Relaxed structures: Fm-3m Pd(100) on Pm-3m ScPd3(100)

2 cells of Pd(100) on 1 of ScPd3(100), with [010] along [010]; the film is strained by +1.8% and +1.8% in the plane and −2.8% along its normal. The learned potential PET-MAD placed the film on the substrate, for up to three pairs of terminations. DFT then relaxed up to 6 Å on each side of the interface, with the rest of the substrate held and the rest of the film rigid, and the same atoms of each slab alone.

The interface (Pd21Sc3), relaxed in r2SCAN+rVV10:
24
Lattice="3.9657 0 0 0 3.9657 0 0 0 34.56" pbc="T T F"
Pd 1.98 0.001 6.726
Pd 3.964 1.983 6.726
Sc 0 0.001 8.582
Pd 1.982 1.985 8.655
Pd 1.981 0 10.615
Pd 3.965 1.983 10.615
Pd 1.982 1.984 12.549
Sc 3.965 0.001 12.576
Pd 1.982 0.002 14.521
Pd 3.965 1.985 14.521
Sc 3.965 0.002 16.477
Pd 1.982 1.985 16.483
Pd 1.982 0.003 18.427
Pd 3.965 1.986 18.427
Pd 1.982 1.986 20.347
Pd 3.964 0.003 20.352
Pd 1.981 0.003 22.237
Pd 3.964 1.986 22.237
Pd 3.964 0.003 24.105
Pd 1.981 1.986 24.105
Pd 1.982 0.004 25.979
Pd 3.965 1.987 25.979
Pd 3.964 0.003 27.843
Pd 1.982 1.986 27.843

The strained slab of Fm-3m Pd(100) alone (Pd12), relaxed in r2SCAN+rVV10:
12
Lattice="3.9657 0 0 0 3.9657 0 0 0 22.4" pbc="T T F"
Pd 1.98 0.006 6.532
Pd 3.963 1.989 6.532
Pd 3.963 0.006 8.408
Pd 1.98 1.989 8.408
Pd 1.98 0.005 10.271
Pd 3.963 1.988 10.272
Pd 3.963 0.005 12.137
Pd 1.98 1.988 12.137
Pd 1.98 0.005 14.011
Pd 3.963 1.988 14.011
Pd 3.963 0.005 15.874
Pd 1.98 1.988 15.874

The interface (Pd21Sc3), relaxed in r2SCAN+rVV10:
24
Lattice="3.9657 0 0 0 3.9657 0 0 0 34.56" pbc="T T F"
Sc 0 0 6.749
Pd 1.977 1.98 6.753
Pd 3.964 1.98 8.67
Pd 1.982 3.965 8.67
Pd 1.982 1.984 10.662
Sc 0 3.964 10.684
Pd 1.982 0 12.635
Pd 3.965 1.982 12.635
Pd 1.982 1.982 14.601
Sc 3.965 3.965 14.601
Pd 1.982 0 16.543
Pd 3.965 1.983 16.543
Pd 1.982 1.982 18.462
Pd 3.965 3.965 18.467
Pd 3.965 1.982 20.364
Pd 1.982 3.965 20.364
Pd 1.982 1.982 22.23
Pd 3.965 3.965 22.231
Pd 3.965 1.982 24.095
Pd 1.982 3.965 24.095
Pd 3.965 0 25.968
Pd 1.982 1.983 25.968
Pd 3.965 1.982 27.832
Pd 1.982 3.965 27.832
